Relaxed point defects in Sr2GeO4 (Pna21)

Each is one defect in a periodic cell, named by the atoms that it adds and removes. Nearby atoms may have rearranged, and its site needn't be the most stable one. Unless it was free, the lattice is the bulk crystal's, which may come from another functional.

One interstitial Cl atom (ClGe16O64Sr32, net moment 1 μB), relaxed in r2SCAN with the lattice free:
113
Lattice="0.0301 5.8581 -9.9775 0.1017 -0.0797 -20.0028 -14.4127 -11.7058 10.0273" pbc="T T T"
O 0.063 5.507 -27.382
O -2.797 3.061 -25.771
Sr -0.534 4.467 -25.043
O -5.194 0.927 -23.964
Sr -2.838 1.599 -23.679
O -0.273 2.986 -22.812
O -3.366 2.755 -21.462
Sr -8.874 -1.832 -21.343
O -4.166 0.092 -20.743
Ge -3.274 1.54 -20.194
O -6.493 -1.737 -19.976
O -1.662 0.909 -19.891
O -1.752 3.791 -18.958
O -11.334 -5.041 -18.675
O -4.04 1.96 -18.652
Sr -4.09 -1.326 -18.626
Ge -7.402 -1.464 -18.466
Ge -0.134 4.214 -18.5
O -6.703 0.022 -17.797
Sr -1.734 1.536 -17.357
O 0.005 5.549 -17.379
O -7.201 -2.777 -17.35
Sr -9.095 -4.458 -17.229
Sr -5.434 -4.293 -16.416
O -3.513 -0.099 -16.44
Sr -12.576 -4.727 -16.299
O -2.772 3.145 -15.771
O -10.288 -5.989 -15.704
Ge -3.705 -1.363 -15.241
Sr -7.742 -1.576 -15.013
O -0.551 1.178 -14.981
Sr -0.57 4.56 -15.02
O -5.327 -1.931 -14.935
O -12.586 -7.066 -14.787
O -7.929 -4.023 -14.813
O -5.147 0.921 -13.912
O -2.838 -0.934 -13.738
Sr -2.852 1.657 -13.668
Sr -10.086 -4.603 -13.597
Ge -6.859 -4.532 -13.515
O -0.377 3.03 -12.832
O -7.476 -6.006 -12.697
O -6.992 -3.235 -12.359
Sr -5.126 -1.416 -12.448
Sr -12.458 -7.484 -12.295
O -3.477 2.822 -11.453
O -10.685 -5.848 -11.406
Sr -1.628 -1.279 -11.4
Sr -8.873 -1.786 -11.295
O -11.323 -9.029 -10.751
O -4.163 0.127 -10.765
Sr -6.649 -4.837 -10.304
Ge -10.54 -4.605 -10.172
Ge -3.327 1.589 -10.203
Sr -13.681 -10.464 -10.036
Cl -6.306 -2.08 -9.953
O -13.632 -7.114 -9.943
O -8.916 -4.05 -9.86
O -1.731 0.978 -9.819
O -9.08 -6.949 -8.916
O -1.875 3.884 -8.911
O -11.41 -5.042 -8.682
O -4.214 2.092 -8.745
Sr -11.394 -7.595 -8.607
Sr -3.966 -1.266 -8.563
Ge -0.225 4.262 -8.503
O -6.23 -0.006 -8.234
Ge -7.538 -1.207 -7.915
O -13.814 -8.964 -7.818
Sr -9.004 -4.556 -7.327
Sr -1.796 1.612 -7.33
O -7.289 -2.741 -7.16
O -10.834 -8.728 -6.36
Sr -5.405 -4.215 -6.443
O -3.557 -0.035 -6.37
Sr -12.592 -4.653 -6.332
O -10.19 -6.022 -5.765
Ge -11.004 -7.472 -5.15
Ge -3.73 -1.325 -5.188
O -0.597 1.276 -4.995
O -7.812 -4.454 -4.924
O -12.612 -6.906 -4.794
O -5.294 -1.999 -4.829
Sr -7.752 -1.816 -4.776
O -12.407 -9.796 -3.878
O -10.1 -7.832 -3.656
O -2.891 -0.861 -3.685
Sr -10.129 -4.672 -3.591
Ge -14.061 -10.147 -3.476
Ge -6.821 -4.614 -3.471
O -7.437 -6.011 -2.583
O -7.092 -3.165 -2.503
Sr -5.243 -1.367 -2.369
O -14.274 -11.464 -2.345
Sr -12.512 -7.444 -2.288
Sr -1.695 -1.216 -1.386
O -10.708 -5.825 -1.349
O -11.411 -8.991 -0.724
Ge -10.546 -4.544 -0.157
Sr -6.539 -4.264 -0.171
Sr -13.737 -10.422 -0.007
O -13.716 -7.082 0.054
O -8.924 -3.969 0.149
O -9.03 -6.828 1.167
Sr -11.396 -7.518 1.389
O -13.913 -8.921 2.185
O -7.519 -5.949 3.51
O -10.813 -8.683 3.591
Ge -11.047 -7.46 4.838
O -12.421 -9.815 6.12
O -10.119 -7.918 6.298
Ge -14.088 -10.11 6.514
O -14.324 -11.448 7.616
